Relaxed structures from a DFT study of an O vacancy in amorphous In-Ga-Zn oxide (In:Ga:Zn = 2:3:1)

They can include metastable forms and reference structures, such as a clean host or a free molecule. Learned potentials proposed many of the starting structures, and made any amorphous part.

A periodic cell (Ga36In24O101Zn12, charge +2), relaxed in HSE06:
173
Lattice="12.9451 0 0 0 12.9451 0 0 0 12.9451" pbc="T T T"
Ga 3.529 9.303 0.065
In 0.092 3.515 0.243
O 10.122 8.902 0.241
In 7.891 0.206 0.313
O 0.107 1.32 0.304
O 5.81 0.339 0.517
In 2.964 5.794 0.514
O 0.697 11.633 0.543
O 7.094 3.552 0.637
O 12.168 5.354 0.601
O 6.799 6.607 0.621
Ga 12.829 7.016 0.792
O 9.236 1.773 0.86
Zn 5.224 3.707 0.994
O 1.856 4.024 1.146
In 1.684 0.532 1.447
O 0.098 9.291 1.407
O 6.921 9.397 1.412
In 11.15 1.122 1.659
O 1.525 6.992 1.706
O 8.962 5.654 1.825
In 7.916 7.674 1.95
O 3.103 9.489 1.933
Ga 8.026 2.788 1.994
O 11.838 3.063 2.02
Ga 10.848 8.878 1.968
O 8.285 12.053 2.045
O 4.126 5.1 2.084
Ga 12.793 11.094 2.231
In 10.934 5.126 2.295
O 11.693 7.258 2.262
O 11.013 10.679 2.435
In 5.289 0.531 2.534
O 4.51 2.55 2.498
Ga 2.911 3.6 2.594
Ga 1.498 8.691 2.643
Ga 7.136 10.73 2.617
O 3.155 12.628 2.677
O 12.79 12.916 2.732
Ga 3.724 10.87 2.978
O 5.476 11.401 2.989
O 7.036 1.657 3.101
O 1.813 2.049 3.066
Zn 5.451 5.924 3.117
O 9.428 8.447 3.086
O 9.162 3.493 3.298
Zn 0.851 5.979 3.403
O 6.605 4.312 3.474
O 1.029 10.355 3.491
O 10.448 0.785 3.642
Zn 0.099 3.094 3.592
Ga 8.233 5.199 3.589
O 7.116 6.801 3.73
In 9.658 11.786 3.711
O 2.081 4.596 3.99
O 12.24 4.91 3.978
Ga 5.745 2.847 4.209
O 8.134 10.458 4.163
O 1.209 7.696 4.258
Ga 12.315 0.199 4.56
In 2.737 0.976 4.604
O 9.719 5.909 4.551
O 4.839 0.984 4.682
O 4.432 6.576 4.716
Ga 9.747 7.756 4.745
In 8.99 1.981 4.767
O 3.377 10.591 4.827
O 12.631 1.912 5.113
Ga 3.37 5.202 5.129
O 4.41 3.684 5.244
Ga 1.54 10.848 5.179
O 11.317 11.713 5.171
O 11.313 8.602 5.338
O 1.198 12.622 5.254
O 8.276 0.11 5.387
O 5.996 8.972 5.432
Ga 0.125 8.115 5.639
O 6.991 2.514 5.769
In 11.106 4.796 5.782
In 6.14 6.958 5.786
Ga 7.575 9.933 5.806
O 8.412 8.058 6.038
Ga 4.743 10.152 5.98
In 6.227 0.513 6.235
O 9.947 3.166 6.188
O 6.198 11.315 6.281
O 0.795 9.703 6.43
O 2.362 1.905 6.554
Ga 0.509 2.323 6.687
O 0.015 4.105 6.714
In 11.318 10.345 6.668
O 7.332 5.386 6.756
O 2.781 5.229 6.931
Zn 3.735 3.25 7.035
O 9.034 10.644 6.958
O -0.001 6.903 7.061
Ga 8.8 12.521 7.071
Ga 6.897 3.619 7.286
O 10.291 6.125 7.284
Ga 8.549 6.665 7.386
O 10.242 0.559 7.509
Ga 1.016 5.393 7.517
O 4.168 10.029 7.706
O 4.783 0.292 7.81
O 5.366 7.137 7.78
Zn 2.835 0.412 7.896
O 5.319 2.951 8.008
O 7.417 0.086 8.174
In 10.018 2.525 8.168
O 10.951 8.902 8.168
O 0.091 1.557 8.271
Ga 11.477 7.104 8.312
In 2.183 9.686 8.348
Zn 5.47 11.447 8.293
O 1.943 11.737 8.273
Zn 3.737 6.353 8.412
O 8.054 3.057 8.629
O 11.872 11.346 8.554
O 8.093 7.724 8.805
Zn 0.387 12.627 8.844
In 8.961 9.602 8.928
O 11.127 3.986 9.13
O 6.866 10.327 9.137
O 2.889 7.904 9.215
In 6.07 8.37 9.205
Ga 5.001 1.493 9.339
O 1.029 5.486 9.307
Zn 10.612 12.719 9.263
O 0.471 9.007 9.436
O 3.153 1.518 9.576
O 3.733 4.818 9.686
Ga 11.87 9.889 9.738
In 12.456 2.56 10.03
O 9.396 11.427 9.959
O 10.679 1.436 10.125
O 11.379 6.594 10.055
In 7.472 12.264 10.185
Ga 7.655 2.698 10.41
Ga 2.114 4.637 10.531
O 5.393 12.819 10.492
O 5.834 2.703 10.576
In 1.348 7.54 10.602
O 10.309 9.172 10.619
O 0.535 0.406 10.727
Ga 10.597 4.879 10.721
Ga 5.066 4.366 10.867
Ga 2.153 1.327 11.081
O 1.336 3.047 11.114
O 6.336 5.661 11.118
O 8.104 1.082 11.24
O 8.875 3.807 11.227
O 6.167 8.575 11.24
O 12.216 10.8 11.452
Ga 10.728 7.676 11.644
O 11.508 3.468 11.732
Zn 9.929 2.105 11.848
O 1.733 5.92 11.801
O 9.775 6.131 11.917
O 2.029 9.245 11.962
O 12.583 7.961 12.135
In 9.96 10.759 12.117
O 7.879 11.329 12.15
Ga 5.737 7.076 12.17
Ga 4.634 12.586 12.205
Ga 12.59 12.642 12.22
O 4.146 4.279 12.423
O 3.001 0.547 12.519
Zn 6.487 10.002 12.544
Ga 0.424 9.821 12.582
O 4.617 10.751 12.626
In 8.062 5.189 12.675
O 10.819 12.652 12.849
O 4.105 7.54 12.881

A periodic cell (Ga36In24O101Zn12, charge +2), relaxed in r2SCAN:
173
Lattice="12.9451 0 0 0 12.9451 0 0 0 12.9451" pbc="T T T"
Ga 3.48 9.238 0.027
In 12.921 3.486 0.194
In 2.864 5.732 0.213
O 0.209 1.299 0.309
O 10.267 9.197 0.318
O 11.872 5.301 0.418
O 5.681 0.161 0.496
In 7.764 0.238 0.585
O 7.163 3.458 0.622
O 0.741 11.613 0.572
Ga 12.731 6.889 0.666
O 9.352 1.738 0.889
O 6.463 6.519 0.918
O 1.789 4.033 0.97
Zn 5.485 3.648 1.391
O 0.089 9.276 1.444
O 6.898 9.334 1.384
In 1.777 0.568 1.513
O 1.471 6.917 1.503
In 8.126 7.636 1.649
In 11.204 1.091 1.729
O 4.156 5.034 1.72
O 8.872 5.453 1.909
O 3.183 9.453 1.91
O 8.507 11.754 1.931
O 4.207 2.373 2.021
Ga 8.156 2.719 1.994
O 11.805 3.057 2.041
Ga 10.981 8.942 1.999
O 11.651 7.203 2.189
Ga 12.936 11.118 2.27
Ga 2.872 3.617 2.409
In 10.899 5.111 2.364
O 7.193 1.255 2.519
Ga 1.557 8.647 2.517
O 11.177 10.71 2.536
In 5.225 0.611 2.563
Ga 7.163 10.667 2.601
Zn 5.451 6.148 2.742
O 12.832 12.941 2.796
O 3.167 12.609 2.865
O 9.439 8.516 2.999
O 5.517 11.409 3.036
O 1.763 2.111 3.082
Ga 3.765 10.809 3.067
Zn 0.915 5.926 3.277
O 6.352 4.218 3.425
O 8.957 3.404 3.509
O 1.206 10.363 3.454
Zn 0.064 3.046 3.628
O 10.448 0.744 3.733
Ga 8.133 5.157 3.676
O 7.171 6.78 3.745
In 9.758 11.704 3.681
O 2.288 4.671 3.852
O 12.355 4.872 3.916
O 1.285 7.67 4.067
O 8.114 10.581 4.235
O 4.496 6.739 4.388
O 9.841 5.86 4.462
O 4.841 1.482 4.648
Ga 9.898 7.7 4.567
Ga 12.375 0.13 4.662
In 2.692 1.052 4.655
Ga 5.55 3.286 4.771
O 3.428 10.387 4.909
In 9.194 1.934 4.987
Ga 3.293 5.566 5.101
O 11.389 8.683 5.132
O 12.669 1.866 5.159
Ga 1.605 10.772 5.2
O 11.317 11.689 5.278
O 1.237 12.552 5.313
O 7.94 0.298 5.482
Ga 0.183 8.01 5.469
In 6.101 7.116 5.647
O 4.337 4.183 5.821
O 6.148 9.325 5.826
Ga 7.92 9.738 5.803
In 11.316 4.985 5.862
O 8.634 8.04 5.915
O 6.828 2.875 6.102
O 10.075 3.329 6.207
Ga 4.714 10.381 6.234
In 6.082 0.879 6.42
O 12.635 6.59 6.448
O 0.816 9.587 6.412
O 2.402 1.927 6.591
O 7.393 5.585 6.627
O 2.431 6.268 6.559
Ga 0.558 2.311 6.745
In 11.456 10.182 6.684
O 4.862 12.155 6.743
O 0.121 4.066 6.836
O 9.01 10.683 7.017
Ga 8.601 12.532 7.068
O 10.009 0.694 7.308
Ga 8.59 6.778 7.37
Zn 3.677 3.417 7.542
Ga 6.784 4.088 7.55
Ga 0.973 5.566 7.519
O 10.225 6.036 7.539
O 5.316 7.221 7.614
Zn 3.105 0.46 7.812
O 4.796 1.689 7.917
O 4.368 9.905 8.028
In 9.936 2.667 8.146
Zn 3.636 6.487 8.087
O 7.191 0.004 8.212
O 0.014 1.373 8.206
O 2.186 11.766 8.213
O 11.02 8.782 8.29
In 2.277 9.677 8.424
O 5.244 4.461 8.546
O 11.921 11.338 8.488
O 2.387 4.62 8.649
Zn 5.427 11.563 8.597
O 7.969 3.196 8.726
Ga 11.387 6.889 8.688
O 7.941 7.888 8.656
Zn 0.555 12.52 8.77
O 0.193 6.417 9.014
In 8.921 9.652 9.034
Zn 10.675 12.754 8.95
O 11.257 3.962 9.145
In 5.886 8.509 9.119
O 2.937 7.847 9.297
O 6.883 10.42 9.293
O 0.591 9.306 9.582
O 3.078 1.425 9.747
Ga 4.907 1.482 9.752
Ga 11.839 9.915 9.761
O 10.505 1.423 9.923
O 9.473 11.555 9.914
In 12.415 2.363 9.971
In 7.551 12.335 10.271
Ga 5.261 4.5 10.398
O 5.31 12.705 10.43
Ga 7.736 2.77 10.54
Ga 2.128 4.485 10.468
O 10.691 6.44 10.462
In 1.246 7.571 10.548
O 0.467 0.339 10.686
O 5.88 2.737 10.678
O 10.236 9.238 10.671
Ga 10.583 4.616 10.751
O 1.193 2.988 11.101
Ga 2.02 1.282 11.201
O 6.171 8.523 11.219
O 8.87 4.042 11.264
O 6.366 5.638 11.272
O 8.096 1.149 11.358
O 3.731 4.561 11.361
O 12.167 10.829 11.495
O 1.406 5.796 11.586
O 11.392 3.178 11.735
Ga 10.419 7.781 11.85
Zn 10.035 1.642 11.875
O 1.929 9.16 12.023
O 12.421 7.957 12.099
In 9.944 10.917 12.137
Ga 5.726 7.088 12.247
O 7.85 11.406 12.18
Ga 4.53 12.434 12.222
Ga 12.657 12.602 12.254
Zn 6.523 9.974 12.496
O 4.59 10.614 12.482
O 2.935 0.432 12.551
Ga 0.305 9.742 12.585
O 8.942 7.035 12.652
O 3.996 7.476 12.73
In 7.956 5.213 12.776
O 10.856 12.82 12.752

A periodic cell (Ga36In24O101Zn12, charge +2), relaxed in HSE06:
173
Lattice="12.9451 0 0 0 12.9451 0 0 0 12.9451" pbc="T T T"
Ga 3.476 9.231 0.019
In 12.918 3.472 0.204
In 2.862 5.729 0.206
O 0.223 1.297 0.313
O 10.282 9.215 0.3
O 11.904 5.292 0.437
O 5.68 0.14 0.495
In 7.757 0.225 0.594
O 7.175 3.481 0.641
O 0.737 11.613 0.572
Ga 12.738 6.892 0.659
O 9.344 1.714 0.895
O 6.472 6.522 0.917
O 1.788 4.031 0.956
Zn 5.491 3.645 1.412
O 0.093 9.273 1.427
O 6.918 9.338 1.391
In 1.77 0.555 1.518
O 1.473 6.918 1.491
In 11.192 1.084 1.734
O 4.153 5.035 1.706
In 8.113 7.627 1.661
O 8.888 5.436 1.916
O 3.186 9.451 1.902
O 8.506 11.761 1.944
O 4.206 2.373 2.029
Ga 8.156 2.705 1.993
O 11.792 3.041 2.034
Ga 10.969 8.933 1.982
O 11.65 7.206 2.169
In 10.91 5.123 2.348
Ga 12.933 11.106 2.257
Ga 2.87 3.616 2.392
O 7.168 1.253 2.489
Ga 1.558 8.646 2.5
In 5.213 0.608 2.552
Ga 7.164 10.673 2.607
O 11.186 10.681 2.553
Zn 5.446 6.134 2.756
O 12.812 12.929 2.787
O 3.167 12.609 2.855
O 9.437 8.493 2.989
O 5.512 11.408 3.021
O 1.763 2.103 3.078
Ga 3.764 10.808 3.06
Zn 0.916 5.926 3.277
O 6.337 4.216 3.438
O 1.219 10.367 3.428
O 8.923 3.38 3.524
Zn 0.05 3.031 3.621
O 10.434 0.726 3.727
Ga 8.138 5.143 3.669
O 7.176 6.761 3.75
In 9.772 11.687 3.673
O 2.298 4.678 3.833
O 12.344 4.864 3.897
O 1.265 7.68 4.05
O 8.124 10.586 4.235
O 4.51 6.723 4.415
O 9.838 5.856 4.469
In 2.692 1.058 4.649
O 4.831 1.479 4.646
Ga 9.884 7.694 4.567
Ga 12.39 0.112 4.657
Ga 5.538 3.282 4.779
O 3.43 10.386 4.902
In 9.222 1.925 4.989
Ga 3.293 5.551 5.101
O 11.367 8.675 5.144
O 12.663 1.848 5.156
Ga 1.606 10.762 5.175
O 11.319 11.687 5.28
O 1.25 12.543 5.286
O 7.929 0.341 5.507
Ga 0.164 8.012 5.451
In 6.113 7.118 5.652
O 4.31 4.162 5.817
O 6.147 9.316 5.809
Ga 7.915 9.744 5.8
In 11.315 4.984 5.852
O 8.62 8.043 5.909
O 6.789 2.884 6.128
O 10.091 3.317 6.209
Ga 4.718 10.374 6.227
In 6.065 0.89 6.425
O 12.65 6.569 6.407
O 0.78 9.601 6.372
O 2.383 1.919 6.577
O 2.432 6.248 6.559
Ga 0.546 2.309 6.74
O 7.387 5.6 6.654
In 11.495 10.184 6.678
O 4.922 12.132 6.722
O 0.108 4.061 6.826
O 8.974 10.698 7.021
Ga 8.578 12.544 7.075
O 9.989 0.696 7.327
Ga 8.596 6.789 7.368
Ga 0.964 5.556 7.512
O 10.233 6.057 7.528
Zn 3.677 3.436 7.557
Ga 6.788 4.094 7.564
O 5.34 7.249 7.628
Zn 3.065 0.507 7.854
O 4.776 1.67 7.93
O 4.376 9.914 8.025
In 9.937 2.665 8.147
Zn 3.624 6.58 8.051
O 7.185 0.011 8.236
O 0.028 1.388 8.219
O 2.189 11.787 8.249
O 11.028 8.799 8.283
In 2.316 9.73 8.505
O 11.918 11.342 8.488
O 5.254 4.453 8.559
Zn 5.468 11.567 8.574
O 7.985 3.205 8.73
O 2.357 4.601 8.651
Ga 11.375 6.899 8.695
O 7.972 7.906 8.656
Zn 0.541 12.527 8.793
O 0.183 6.439 8.989
In 8.938 9.672 9.022
Zn 10.665 12.757 8.954
In 5.933 8.517 9.128
O 11.245 3.953 9.15
O 2.922 7.878 9.302
O 6.904 10.419 9.306
O 0.595 9.319 9.584
O 3.086 1.432 9.783
Ga 4.912 1.474 9.764
Ga 11.843 9.921 9.756
O 10.521 1.43 9.926
O 9.472 11.558 9.925
In 12.414 2.371 9.975
In 7.554 12.338 10.285
Ga 5.263 4.494 10.405
O 5.317 12.705 10.44
Ga 7.743 2.772 10.538
Ga 2.13 4.477 10.467
O 10.688 6.437 10.463
In 1.234 7.57 10.53
O 0.467 0.345 10.702
O 5.891 2.736 10.668
Ga 10.575 4.612 10.747
O 10.241 9.241 10.659
O 1.185 2.988 11.101
Ga 2.014 1.287 11.224
O 6.171 8.513 11.221
O 8.865 4.05 11.269
O 6.361 5.631 11.287
O 8.102 1.153 11.351
O 3.73 4.553 11.356
O 12.17 10.83 11.493
O 1.43 5.811 11.565
O 11.395 3.187 11.737
Ga 10.415 7.789 11.845
Zn 10.039 1.638 11.877
O 1.927 9.159 12.014
O 12.418 7.949 12.092
In 9.952 10.923 12.121
O 7.864 11.41 12.182
Ga 4.526 12.426 12.222
Ga 5.723 7.083 12.251
Ga 12.661 12.601 12.262
Zn 6.524 9.973 12.502
O 4.584 10.605 12.472
O 2.933 0.424 12.56
Ga 0.302 9.733 12.572
O 8.962 7.029 12.679
O 3.998 7.47 12.735
In 7.958 5.22 12.779
O 10.865 12.814 12.761

A periodic cell (Ga36In24O101Zn12, charge +2), relaxed in r2SCAN:
173
Lattice="12.9451 0 0 0 12.9451 0 0 0 12.9451" pbc="T T T"
In 0.069 3.253 0.136
Ga 3.51 9.085 0.07
In 9.883 10.951 0.111
O 0.717 1.21 0.188
O 10.996 12.705 0.218
In 2.923 5.621 0.274
Ga 12.836 6.7 0.346
O 10.253 8.98 0.377
O 5.697 0.095 0.572
In 7.734 0.361 0.633
O 0.796 11.486 0.595
O 7.025 3.3 0.743
Zn 5.185 3.211 0.888
O 6.478 6.365 0.911
O 9.201 1.859 1.144
O 1.678 4.059 1.132
O 1.476 6.839 1.414
O 0.029 9.128 1.424
O 7.074 9.221 1.376
In 2.044 0.524 1.564
O 3.899 2.045 1.716
O 4.218 4.724 1.711
In 8.172 7.454 1.673
In 11.058 1.113 1.806
O 8.612 11.718 1.831
O 11.721 6.83 1.881
O 3.135 9.315 1.925
O 11.907 2.995 2.012
O 8.898 5.202 1.962
Ga 11.146 8.652 1.967
Ga 12.883 11.116 2.214
Ga 7.904 2.757 2.346
In 10.911 4.915 2.316
O 11.113 10.588 2.313
Ga 2.849 3.471 2.472
Ga 1.487 8.575 2.503
Ga 7.236 10.598 2.541
In 5.182 0.485 2.618
O 7.132 1.125 2.695
Zn 5.571 5.846 2.69
O 12.821 12.941 2.754
O 3.218 12.424 2.922
O 9.605 8.303 2.958
O 5.572 11.258 2.994
Zn 0.906 5.838 3.131
Ga 3.828 10.627 3.056
O 1.839 1.997 3.328
O 1.012 10.261 3.438
O 6.565 4.066 3.526
Zn 0.159 2.947 3.674
O 7.267 6.687 3.666
In 9.899 11.535 3.703
O 10.408 0.617 3.757
O 9.06 3.295 3.765
O 2.302 4.662 3.828
Ga 8.269 5.091 3.843
O 12.368 4.76 3.877
O 1.109 7.579 4.018
O 8.217 10.461 4.131
O 4.614 6.594 4.312
O 4.825 1.601 4.514
Ga 12.47 0.054 4.615
O 9.857 5.904 4.585
Ga 9.721 7.763 4.688
O 3.295 10.045 4.775
In 2.825 0.809 4.872
Ga 5.616 3.262 4.859
Ga 3.33 5.538 5.055
Ga 1.557 10.685 5.119
O 11.487 11.534 5.149
O 12.453 1.811 5.24
In 9.774 1.936 5.24
O 11.276 8.653 5.234
O 1.213 12.473 5.337
In 6.19 7.249 5.519
Ga 0.099 8.027 5.468
O 5.999 9.414 5.617
O 4.337 4.156 5.832
In 11.429 5.058 5.773
Ga 7.665 10.136 5.838
O 4.213 12.336 5.787
O 8.361 8.033 5.941
Ga 4.587 10.534 6.04
O 6.646 2.625 6.307
In 5.787 0.671 6.355
O 10.264 3.486 6.442
O 0.797 9.556 6.41
O 2.429 6.172 6.542
O 12.622 6.608 6.5
O 6.967 11.91 6.461
O 7.333 5.511 6.589
O 9.62 0.497 6.716
In 11.319 10.218 6.74
O 2.298 1.966 6.765
Ga 0.408 2.286 6.828
O 0.093 4.069 6.912
O 9.126 10.505 6.922
Ga 8.488 6.754 7.375
Zn 3.441 3.658 7.52
Ga 6.673 4.059 7.561
Ga 0.948 5.576 7.611
O 5.381 7.298 7.553
Ga 8.372 12.399 7.569
O 10.152 5.978 7.722
O 4.241 10.128 7.827
Zn 3.594 6.853 7.877
Zn 2.818 0.573 8.084
O 4.778 0.478 8.18
O 12.616 1.313 8.234
In 2.131 9.78 8.338
O 2.028 11.829 8.319
Zn 10.681 0.305 8.393
In 9.994 3.834 8.433
O 10.992 8.824 8.376
O 11.731 11.452 8.508
O 5.103 4.174 8.552
O 7.34 0.638 8.749
O 2.256 4.643 8.728
O 7.971 7.83 8.748
O 7.963 3.661 8.833
Ga 11.376 7.017 8.751
Zn 5.177 11.524 8.774
In 8.938 9.658 8.932
Zn 0.391 12.446 8.925
O 0.189 6.558 9.019
In 5.963 8.488 9.125
O 2.914 8.02 9.211
O 6.813 10.446 9.204
O 9.225 11.811 9.177
O 10.002 1.882 9.407
O 0.502 9.444 9.616
O 11.591 4.218 9.72
Ga 7.974 2.045 9.813
Ga 4.935 1.207 9.893
O 3.108 1.501 9.916
Ga 11.733 10.081 9.891
In 12.176 2.233 10.118
Ga 5.329 4.177 10.421
In 7.587 12.178 10.441
O 6.079 2.469 10.515
Ga 2.147 4.407 10.538
O 10.611 6.688 10.466
In 1.265 7.66 10.521
O 5.35 12.463 10.642
O 0.389 0.316 10.719
O 10.035 9.539 10.733
O 1.12 2.967 11.105
Ga 10.866 5.01 11.238
O 6.205 8.399 11.209
O 6.342 5.437 11.268
Ga 1.961 1.229 11.366
O 3.778 4.273 11.439
O 8.216 1.06 11.474
O 9.295 4.101 11.563
O 1.554 5.85 11.587
O 12.127 10.841 11.621
Ga 10.137 7.95 11.758
O 11.482 2.293 12.044
O 12.502 7.972 11.99
O 1.997 9.145 12.021
Zn 9.61 2.268 12.174
Ga 5.772 6.933 12.214
O 7.92 11.281 12.262
Ga 4.574 12.22 12.342
Ga 12.68 12.577 12.362
O 3.002 0.176 12.505
Zn 6.608 9.81 12.511
O 8.862 6.918 12.642
Ga 0.346 9.714 12.575
O 4.057 7.336 12.748
O 4.705 10.424 12.673
In 7.899 5.008 12.78
O 11.916 5.11 12.803

A periodic cell (Ga36In24O101Zn12, charge +2), relaxed in HSE06:
173
Lattice="12.9451 0 0 0 12.9451 0 0 0 12.9451" pbc="T T T"
In 0.077 3.233 0.135
Ga 3.505 9.083 0.056
O 0.729 1.204 0.194
In 9.87 10.97 0.151
O 11.003 12.702 0.236
In 2.908 5.626 0.272
Ga 12.845 6.708 0.333
O 10.268 9.005 0.347
O 5.697 0.083 0.568
In 7.722 0.372 0.632
O 0.787 11.485 0.587
O 7.029 3.32 0.771
Zn 5.186 3.234 0.898
O 6.48 6.358 0.947
O 9.194 1.847 1.148
O 1.674 4.056 1.126
O 1.472 6.839 1.41
O 0.018 9.132 1.407
O 7.091 9.229 1.398
In 2.08 0.552 1.54
O 3.9 2.053 1.717
O 4.205 4.735 1.705
In 8.152 7.454 1.712
In 11.04 1.106 1.823
O 11.714 6.837 1.848
O 8.604 11.734 1.828
Ga 11.137 8.65 1.941
O 3.123 9.322 1.906
O 11.893 2.983 1.996
O 8.929 5.186 1.979
Ga 12.871 11.126 2.196
In 10.943 4.921 2.26
O 11.103 10.583 2.315
Ga 7.906 2.748 2.356
Ga 2.846 3.483 2.466
Ga 1.474 8.586 2.484
Ga 7.234 10.617 2.546
In 5.176 0.489 2.609
O 7.112 1.127 2.674
Zn 5.572 5.83 2.723
O 12.778 12.937 2.761
O 3.22 12.432 2.888
O 9.618 8.285 2.958
Ga 3.823 10.636 3.025
O 5.565 11.265 2.975
Zn 0.92 5.848 3.147
O 1.844 2.001 3.319
O 1 10.27 3.413
O 6.558 4.075 3.549
Zn 0.144 2.93 3.658
O 7.293 6.68 3.68
In 9.908 11.54 3.703
O 10.364 0.62 3.757
O 9.023 3.272 3.797
O 2.327 4.68 3.825
O 12.362 4.755 3.844
Ga 8.292 5.082 3.846
O 1.089 7.602 4.001
O 8.224 10.484 4.128
O 4.647 6.589 4.36
O 4.823 1.603 4.506
Ga 12.484 0.039 4.62
O 9.857 5.898 4.622
Ga 9.719 7.755 4.693
O 3.291 10.05 4.735
In 2.821 0.816 4.861
Ga 5.618 3.257 4.873
Ga 3.35 5.531 5.072
Ga 1.557 10.674 5.09
O 12.461 1.795 5.236
In 9.782 1.935 5.248
O 11.469 11.549 5.163
O 11.266 8.653 5.251
O 1.227 12.46 5.307
In 6.226 7.267 5.533
Ga 0.089 8.036 5.461
O 6.003 9.434 5.607
O 4.212 12.339 5.743
O 4.327 4.136 5.838
In 11.452 5.047 5.753
Ga 7.648 10.187 5.829
O 8.363 8.016 5.951
Ga 4.564 10.534 6.01
In 5.758 0.667 6.34
O 6.617 2.614 6.332
O 10.298 3.479 6.441
O 0.798 9.561 6.388
O 12.653 6.585 6.454
O 6.975 11.943 6.453
O 7.326 5.513 6.623
O 2.463 6.162 6.566
O 9.6 0.523 6.733
O 2.291 1.94 6.749
In 11.302 10.218 6.738
Ga 0.415 2.283 6.825
O 0.113 4.066 6.883
O 9.114 10.506 6.912
Ga 8.513 6.737 7.373
Zn 3.449 3.691 7.538
Ga 6.678 4.051 7.579
Ga 0.953 5.573 7.607
O 5.421 7.356 7.576
Ga 8.356 12.426 7.58
O 10.166 5.964 7.742
Zn 3.612 6.974 7.833
O 4.169 10.163 7.773
Zn 2.824 0.564 8.082
O 4.784 0.438 8.169
O 12.608 1.333 8.243
In 2.095 9.811 8.335
O 1.989 11.846 8.332
Zn 10.675 0.316 8.393
In 10.004 3.819 8.424
O 10.987 8.818 8.361
O 11.707 11.447 8.504
O 5.118 4.188 8.573
O 2.213 4.596 8.733
O 7.331 0.629 8.78
O 7.981 3.644 8.833
Ga 11.358 7.016 8.779
O 8.044 7.806 8.772
Zn 5.173 11.47 8.769
In 8.952 9.666 8.902
Zn 0.355 12.453 8.94
O 0.172 6.56 9.001
O 2.863 8.054 9.185
In 6.07 8.418 9.189
O 6.812 10.405 9.208
O 9.201 11.807 9.166
O 10.003 1.885 9.421
O 0.48 9.446 9.607
O 11.571 4.212 9.731
Ga 7.979 2.037 9.822
Ga 4.956 1.176 9.873
O 3.131 1.481 9.913
Ga 11.721 10.08 9.893
In 12.185 2.246 10.123
Ga 5.332 4.163 10.436
In 7.59 12.166 10.448
O 6.076 2.454 10.501
Ga 2.152 4.402 10.541
O 10.615 6.69 10.503
In 1.253 7.664 10.502
O 5.36 12.439 10.636
O 0.386 0.325 10.729
O 10.025 9.527 10.703
O 1.131 2.957 11.109
Ga 1.971 1.219 11.348
Ga 10.871 5.005 11.254
O 6.337 5.415 11.311
O 6.226 8.364 11.252
O 3.779 4.27 11.438
O 8.217 1.054 11.482
O 9.307 4.113 11.616
O 1.575 5.86 11.569
O 12.129 10.847 11.61
Ga 10.072 7.962 11.751
O 11.494 2.295 12.036
O 12.542 7.971 11.978
O 2.004 9.16 12
Zn 9.619 2.265 12.182
Ga 5.769 6.908 12.255
O 7.931 11.274 12.259
Ga 4.579 12.211 12.333
Ga 12.68 12.577 12.366
O 3.013 0.177 12.493
Zn 6.612 9.808 12.534
Ga 0.348 9.714 12.556
O 8.832 6.938 12.678
O 4.706 10.416 12.665
In 7.906 5.014 12.811
O 11.939 5.101 12.808
O 4.056 7.33 12.763
